Relaxed surfaces of PmNiGa3 (I4mm)

Miller indices refer to the conventional cell with roughly a = 4.3 Å, c = 10.2 Å. A slab's termination, or an adsorbate's site, needn't be the most stable one. Unless it was free, the lattice is the bulk crystal's, which may come from another functional.

A (001) slab (9 Ga, 3 Ni and 3 Pm atoms), relaxed in r2SCAN with the first 5 atoms held:
15
Lattice="4.197 0 0 0 4.197 0 0 0 29.0362" pbc="T T F"
Ga 2.099 0 12.819
Ga 0 2.099 12.819
Ni 2.099 2.099 13.904
Pm 0 0 15.337
Ga 2.099 2.099 16.217
Ga 2.099 0 7.954
Ga 0 2.099 7.954
Ni 0 0 8.739
Pm 2.099 2.099 10.407
Ga 0 0 11.078
Ga 2.099 0 17.885
Ga 0 2.099 17.885
Ni 0 0 18.976
Pm 2.099 2.099 20.296
Ga 0 0 21.275

A (112) slab (18 Ga, 6 Ni and 6 Pm atoms), relaxed in r2SCAN with the first 10 atoms held:
30
Lattice="5.8828 0 0 0 5.9355 0 0 0 29.459" pbc="T T F"
Ni 0.14 0 12.865
Ga 4.338 1.484 13.599
Pm 1.378 2.968 13.588
Ga 4.338 4.452 13.599
Ga 2.137 0 14.032
Ni 4.525 2.968 15.427
Pm 5.764 0 16.151
Ga 2.841 1.484 16.162
Ga 2.841 4.452 16.162
Ga 0.64 2.968 16.594
Ni 2.913 0 8.182
Ga 5.206 0 8.503
Ga 1.287 1.645 8.458
Ga 1.287 4.29 8.458
Pm 4.245 2.968 8.586
Ni 1.616 2.968 10.414
Pm 2.88 0 10.955
Ga 5.8 1.434 10.995
Ga 5.8 4.501 10.995
Ga 3.647 2.968 11.514
Ni 2.921 0 18.021
Pm 4.186 2.968 18.626
Ga 1.257 1.519 18.812
Ga 1.257 4.416 18.812
Ga 4.977 0 19.093
Ni 1.499 2.968 20.72
Pm 2.717 0 21.185
Ga 5.687 1.369 21.336
Ga 5.687 4.566 21.336
Ga 3.63 2.968 21.677

A (100) slab (18 Ga, 6 Ni and 6 Pm atoms), relaxed in r2SCAN:
30
Lattice="4.197 0 0 0 10.1588 0 0 0 25.9725" pbc="T T F"
Ga 2.099 2.486 7.643
Ga 0 6.146 7.611
Ga 2.099 7.658 7.589
Ni 0 3.711 7.828
Pm 0 10.079 7.852
Pm 2.099 5.017 9.733
Ni 2.099 8.714 9.744
Ga 0 2.505 9.846
Ga 2.099 0.876 9.859
Ga 0 7.586 9.87
Ga 2.099 2.516 11.947
Ga 0 5.925 11.887
Ga 2.099 7.638 11.887
Ni 0 3.61 11.953
Pm 0 10.113 11.973
Pm 2.099 5.033 13.999
Ga 0 7.595 14.026
Ni 2.099 8.689 14.02
Ga 2.099 0.845 14.085
Ga 0 2.558 14.086
Ga 2.099 2.507 16.102
Ga 0 5.956 16.113
Ga 2.099 7.584 16.127
Ni 0 3.634 16.229
Pm 0 10.096 16.24
Pm 2.099 5 18.12
Ni 2.099 8.791 18.145
Ga 0 7.566 18.329
Ga 2.099 1.066 18.361
Ga 0 2.578 18.384

A (103) slab (18 Ga, 6 Ni and 6 Pm atoms), relaxed in r2SCAN with the first 10 atoms held:
30
Lattice="4.197 0 0 -2.0985 8.0891 0 0 0 29.9749" pbc="T T F"
Ga 0 0.465 13.019
Ga 0 3.155 13.011
Pm 0 6.369 13.653
Ni 2.099 3.836 13.855
Ga 2.099 1.522 14.329
Ga 2.099 7.977 15.646
Ga 2.099 5.288 15.655
Pm 0 3.103 16.288
Ni 2.099 0.569 16.49
Ga 0 6.344 16.964
Ga 2.099 1.762 7.828
Ga 0 7.108 7.831
Pm 2.099 4.864 8.497
Ni 0 2.439 8.555
Ga 0 0.097 8.954
Ga 0 3.748 10.431
Ga 0 6.415 10.416
Pm 2.099 1.532 11.042
Ni 2.099 7.159 11.156
Ga 2.099 4.826 11.712
Ga 2.099 4.702 18.224
Ga 2.099 2.032 18.304
Pm 2.099 7.893 18.834
Ni 0 5.403 19.172
Ga 0 3.043 19.528
Ga 2.099 1.368 21.116
Ga 0 6.793 21.07
Pm 2.099 4.542 21.322
Ni 0 2.152 21.671
Ga 2.099 7.9 22.113

A (213) slab (21 Ga, 7 Ni and 7 Pm atoms), relaxed in r2SCAN with the first 13 atoms held:
35
Lattice="5.8828 0 0 1.4971 9.2646 0 0 0 26.8458" pbc="T T F"
Ga 5.835 0.008 11.318
Ga 3.634 1.314 12.145
Ga 5.835 2.86 12.139
Pm 2.875 4.289 12.539
Ni 1.637 7.341 12.665
Ga 5.835 5.712 12.96
Ga 3.634 7.018 13.786
Ga 5.835 8.564 13.781
Pm 1.378 0.728 14.181
Ni 6.023 3.78 14.307
Ga 4.338 2.151 14.602
Ga 2.137 3.457 15.428
Ga 4.338 5.003 15.423
Ga 4.117 6.306 8.122
Ni 4.55 8.573 8.208
Ga 6.794 8.371 8.782
Ga 1.354 0.77 8.856
Pm 4.284 2.072 9.31
Ga 1.376 3.391 9.519
Ni 3.105 4.92 9.601
Ga 5.27 4.827 10.361
Ga 1.519 6.431 10.465
Pm 4.398 7.865 10.89
Ni 1.631 1.612 11.081
Pm 1.369 6.472 15.726
Ni 4.549 0.232 16.08
Ga 4.303 7.784 16.167
Ga 2.842 1.575 17.175
Ga 2.289 9.204 17.195
Pm 5.723 2.91 17.329
Ni 4.544 5.867 17.668
Ga 2.825 4.213 17.906
Ga 6.634 5.516 18.672
Ga 2.762 7.098 18.698
Pm 5.663 8.365 18.753

A (301) slab (24 Ga, 8 Ni and 8 Pm atoms), relaxed in r2SCAN with the first 15 atoms held:
40
Lattice="4.197 0 0 -2.0985 15.382 0 0 0 26.2179" pbc="T T F"
Ga 0 12.299 11.205
Pm 2.099 14.794 11.548
Ga 2.099 1.949 11.898
Ni 0 3.023 12.046
Ga 0 5.315 12.361
Ga 2.099 6.981 12.591
Pm 0 9.476 12.934
Ga 2.099 12.013 13.284
Ni 0 13.087 13.432
Ga 0 15.379 13.747
Ga 0 1.663 13.977
Pm 2.099 4.157 14.32
Ga 0 6.695 14.67
Ni 2.099 7.769 14.818
Ga 2.099 10.06 15.133
Ga 2.099 2.768 7.918
Ga 0.001 6.342 8.146
Ni 0 3.929 8.204
Ga 2.1 7.769 8.293
Pm 0 10.017 8.844
Ga 2.099 12.547 8.945
Ni 0.001 13.597 9.294
Ga 2.098 0.552 9.44
Ga 0 2.194 9.81
Pm 2.099 4.872 10.108
Ga 0.002 7.318 10.616
Ni 2.101 8.385 10.633
Ga 2.098 10.682 10.964
Ga 0 11.689 15.346
Pm 2.098 14.161 15.778
Ga 2.098 1.327 15.932
Ni 0 2.526 16.264
Ga -0.001 4.901 16.615
Ga 2.097 6.393 16.834
Pm 0 8.889 16.969
Ga 2.099 11.366 17.549
Ni 0 12.588 17.511
Ga -0.001 14.978 18.004
Ga -0.001 1.045 18.243
Pm 2.098 3.295 18.174

A (213) slab (42 Ga, 14 Ni and 14 Pm atoms), relaxed in r2SCAN with the first 28 atoms held:
70
Lattice="9.3848 0 0 -1.877 11.615 0 0 0 26.9715" pbc="T T F"
Ni 4.692 3.543 11.149
Ni 3.754 9.35 11.149
Ga 2.815 4.946 11.444
Ga 1.877 10.753 11.444
Ga 4.692 1.52 12.27
Ga 5.631 5.401 12.265
Ga 3.754 7.327 12.27
Ga 4.692 11.208 12.265
Pm 7.508 2.744 12.665
Pm 6.569 8.551 12.665
Ni 0.938 4.453 12.791
Ni 0 10.26 12.791
Ga 0 0.048 13.086
Ga -0.938 5.856 13.086
Ga 2.815 0.503 13.907
Ga 0.938 2.43 13.912
Ga 1.877 6.311 13.907
Ga 0 8.237 13.912
Pm 3.754 3.654 14.307
Pm 2.815 9.461 14.307
Ni 6.569 5.363 14.432
Ni 5.631 11.17 14.432
Ga 5.631 0.958 14.727
Ga 4.692 6.766 14.727
Ga 8.446 1.413 15.548
Ga 7.508 7.221 15.548
Ga 6.569 3.339 15.554
Ga 5.631 9.147 15.554
Pm 7.512 11.466 7.967
Ga 0.365 2.961 8.245
Ga 0.003 9.027 8.244
Ni 2.514 2.112 8.26
Ni 1.703 7.399 8.481
Ga 1.04 11.46 8.645
Ga 1.914 5.051 8.801
Ga 4.066 3.667 8.889
Ga 2.697 9.498 9.023
Pm 5.634 0.949 9.458
Pm 4.554 6.816 9.454
Ni 7.439 8.591 9.508
Ga 5.456 9.854 9.562
Ni 8.112 2.522 9.721
Ga 6.503 4.173 9.675
Ga 7.46 6.439 10.401
Ga -0.092 4.443 10.596
Ga -0.791 10.336 10.608
Ga 8.436 0.459 10.67
Pm 1.892 1.868 10.987
Pm 0.928 7.556 11.029
Pm 0.05 4.63 15.828
Pm -0.922 10.401 15.81
Ni 2.859 6.201 16.144
Ni 3.764 0.502 16.201
Ga 1.787 1.895 16.298
Ga 0.96 7.594 16.582
Ga 4.809 2.375 17.335
Ga 3.803 8.108 17.261
Ga 1.961 9.977 17.291
Ga 2.857 4.157 17.356
Pm 5.673 5.525 17.481
Pm 4.716 11.326 17.477
Ni -0.086 1.26 17.771
Ni -1.089 7.201 17.77
Ga 7.477 2.806 18
Ga 6.391 8.587 18.074
Ga 0.831 3.214 18.725
Ga -0.036 9.079 18.713
Ga 8.547 5.154 18.758
Ga 7.441 10.792 18.828
Pm 2.612 0.64 18.878

A (113) slab (30 Ga, 10 Ni and 10 Pm atoms), relaxed in r2SCAN with the first 18 atoms held:
50
Lattice="5.9355 0 0 2.9677 13.5081 0 0 0 26.4686" pbc="T T F"
Ga 2.968 2.513 11.496
Ga 1.484 4.756 11.489
Ga 4.452 4.756 11.489
Pm 5.935 7.628 12.033
Ni 2.968 12.326 12.204
Ga 2.968 8.289 12.612
Ga 4.452 10.532 12.605
Ga 7.419 10.532 12.605
Pm 5.935 13.404 13.149
Ni 5.935 4.594 13.32
Ga 5.935 0.557 13.728
Ga 1.484 2.8 13.721
Ga 4.452 2.8 13.721
Pm 2.968 5.672 14.265
Ni 5.935 10.37 14.436
Ga 5.935 6.333 14.844
Ga 4.452 8.576 14.837
Ga 7.419 8.576 14.837
Ni 5.935 2.38 8.101
Ga 2.968 12.357 8.14
Ga 1.688 0.829 8.205
Ga 4.247 0.829 8.205
Pm 2.968 3.712 8.777
Ga 5.935 4.586 8.827
Ga 1.628 6.527 9.191
Ga 4.307 6.527 9.191
Ni 5.935 8.18 9.317
Pm 2.968 9.521 9.844
Ni 2.968 0.69 10.18
Ga 5.935 10.266 10.282
Ga 4.457 12.402 10.354
Ga 7.413 12.402 10.354
Pm 5.935 1.868 10.845
Ni 2.968 6.536 11.158
Pm 2.968 11.42 15.26
Ni 2.968 2.684 15.669
Ga 1.444 0.82 15.901
Ga 4.491 0.82 15.901
Ga 5.935 12.159 15.937
Pm 5.935 3.697 16.421
Ni 2.968 8.394 16.752
Ga 4.546 6.609 17.14
Ga 7.325 6.609 17.14
Ga 2.968 4.532 17.204
Pm 5.935 9.492 17.476
Ni 5.935 0.536 17.759
Ga 2.968 10.237 18.164
Ga 4.535 12.324 18.27
Ga 7.336 12.324 18.27
Pm 2.968 1.585 18.381

A (101) slab (12 Ga, 4 Ni and 4 Pm atoms), relaxed in r2SCAN with the first 8 atoms held:
20
Lattice="4.197 0 0 -2.0985 5.4958 0 0 0 30.018" pbc="T T F"
Ni 0 1.752 12.033
Ga 0 3.89 12.916
Ga 2.099 5.445 13.558
Pm 2.099 2.276 14.52
Ga 0 4.643 15.498
Ni 0 0.15 15.912
Ga 0 2.287 16.795
Ga 2.099 3.842 17.437
Ga 2.099 2.526 7.776
Ni 0 3.429 8.281
Ga 2.099 0.138 8.943
Ga 0 1.567 9.673
Pm 2.099 3.916 10.635
Ga 2.099 0.756 11.595
Pm 2.099 0.703 18.388
Ga 0 3.016 19.262
Ni 2.099 4.08 19.889
Ga 0 0.83 20.757
Ga 2.099 2.15 21.436
Pm 0 4.402 21.89

A (312) slab (24 Ga, 8 Ni and 8 Pm atoms), relaxed in r2SCAN with the first 18 atoms held:
40
Lattice="5.8828 0 0 -0.1057 11.8442 0 0 0 25.0534" pbc="T T F"
Pm 4.372 0.723 10.671
Ga 5.835 3.694 10.676
Ga 2.841 9.616 10.676
Ga 2.137 7.029 10.893
Ni 1.637 2.315 11.592
Ga 4.338 5.911 11.96
Pm 5.764 8.863 11.955
Ga 1.344 11.833 11.96
Ga 3.634 3.325 12.177
Ni 3.028 10.454 12.876
Ga 5.835 2.207 13.244
Pm 1.378 5.158 13.239
Ga 2.841 8.129 13.244
Ga 5.026 11.464 13.461
Ni 4.525 6.75 14.16
Pm 2.875 1.454 14.523
Ga 4.338 4.424 14.528
Ga 1.344 10.346 14.528
Ni 3.54 1.356 8.192
Ga 5.444 2.73 8.216
Ga -0.016 5.173 8.158
Ga 2.936 10.896 8.179
Pm 1.34 8.083 8.261
Ga 4.234 7.203 9.145
Ni 4.584 9.512 9.061
Ga 1.487 1.432 9.316
Pm 2.864 4.294 9.386
Ga 0.603 10.754 9.478
Ni 0.128 6.059 10.32
Ga 0.661 7.779 14.663
Ni 0.295 3.138 15.462
Pm 4.268 9.628 15.811
Ga 0.047 0.744 15.946
Ga 2.779 6.79 15.919
Ga 2.285 4.212 16.208
Ni 1.676 11.118 16.716
Pm 5.66 5.899 16.842
Ga 4.424 2.959 17.019
Ga 1.29 8.817 17.034
Ga 3.673 0.455 17.308

A (323) slab (30 Ga, 10 Ni and 10 Pm atoms), relaxed in r2SCAN with the first 18 atoms held:
50
Lattice="8.3569 0 0 3.2361 9.726 0 0 0 26.4039" pbc="T T F"
Ga 10.505 7.4 11.24
Ga 7.902 7.786 11.794
Ga 4.256 9.415 11.791
Pm 6.239 0.713 12.059
Ni 7.476 3.767 12.143
Ga 3.128 1.705 12.341
Ga 8.882 2.091 12.895
Ga 5.236 3.72 12.892
Pm 2.098 4.743 13.16
Ni 3.335 7.798 13.244
Ga 7.344 5.735 13.442
Ga 4.74 6.122 13.996
Ga 9.452 7.751 13.992
Ni 4.314 2.102 14.345
Pm 6.314 8.774 14.261
Ga 8.323 0.04 14.543
Ga 5.72 0.426 15.097
Ga 2.074 2.055 15.093
Ga 9.087 5.101 8.187
Ni 5.051 7.312 8.294
Ga 6.6 5.523 8.356
Ga 2.944 6.469 8.421
Pm 8.433 8.118 8.851
Ga 5.63 9.399 8.983
Ga 3.098 9.097 9.247
Ni 6.585 1.075 9.394
Ga 4.238 1.385 9.603
Pm 0.977 2.361 9.892
Ga 6.28 3.398 10.008
Ni 2.04 5.25 10.163
Ga 3.707 3.713 10.543
Ga 8.14 5.459 10.697
Pm 5.157 6.459 10.907
Ni 6.534 9.475 11.148
Pm 7.27 3.122 15.269
Ni 8.465 6.223 15.534
Ga 4.138 4.097 15.657
Ga 1.564 4.485 16.074
Ga 6.161 6.07 16.244
Pm 3.173 7.139 16.462
Ni 1.209 0.378 16.628
Ga 8.512 8.224 16.89
Ga 7.265 0.339 17.324
Ga 5.933 8.423 17.344
Pm 4.127 1.483 17.463
Ni 5.361 4.335 17.69
Ga 1.099 2.475 17.822
Ga 6.863 2.665 18.336
Ga 3.048 4.424 18.284
Pm 8.234 5.39 18.343

A (215) slab (24 Ga, 8 Ni and 8 Pm atoms), relaxed in r2SCAN with the first 17 atoms held:
40
Lattice="8.3569 0 0 -3.0873 7.7657 0 0 0 25.8202" pbc="T T F"
Ga 0.525 5.315 10.735
Pm 4.132 0.599 10.827
Ga 3.128 5.816 11.187
Ga 7.269 0.738 11.876
Ni 1.152 1.486 11.922
Ga 5.72 2.923 12.113
Pm -2.117 5.973 12.206
Ga -0.034 3.425 12.565
Ga 1.02 6.113 13.255
Ni 3.26 6.861 13.301
Ga 2.558 0.532 13.492
Pm 3.078 3.582 13.585
Ga 5.161 1.034 13.944
Ga 6.215 3.721 14.633
Ni 0.098 4.47 14.68
Ga 4.666 5.907 14.871
Pm -0.084 1.191 14.963
Ga -0.223 7.491 7.901
Ga 1.849 2.206 8.021
Ni 4.852 0.876 8.146
Pm 2.02 5.325 8.207
Ga 4.246 3.075 8.379
Ga 5.05 5.529 8.9
Ga 3.676 7.698 9.103
Ni -1.111 5.991 9.328
Pm -1.059 2.973 9.473
Ga 0.95 0.377 9.777
Ga 2.091 3.142 10.539
Ni 4.332 3.921 10.581
Ga -1.122 6.418 15.268
Ga 3.072 1.358 16.24
Ni 5.331 2.107 16.161
Ga 1.571 3.57 16.349
Pm 1.966 6.633 16.257
Ga 4.076 4.089 16.767
Ni -1.168 7.373 17.36
Pm -1.215 4.177 17.515
Ga 4.988 6.571 17.528
Ga 6.74 1.052 17.701
Ga 0.901 1.633 18.001
